Relaxed crystal structures

ZnGa2GeN4 (I-4), relaxed in HSE06:
{"group": "I-4", "cell": {"a": 4.484, "c": 9.021}, "sites": [["Ga", "2a", 0, 0, 0], ["Ge", "2b", 0, 0, 0.5], ["Ga", "2c", 0, 0.5, 0.25], ["Zn", "2d", 0, 0.5, 0.75], ["N", "8g", 0.2498, 0.267, 0.1186]]}
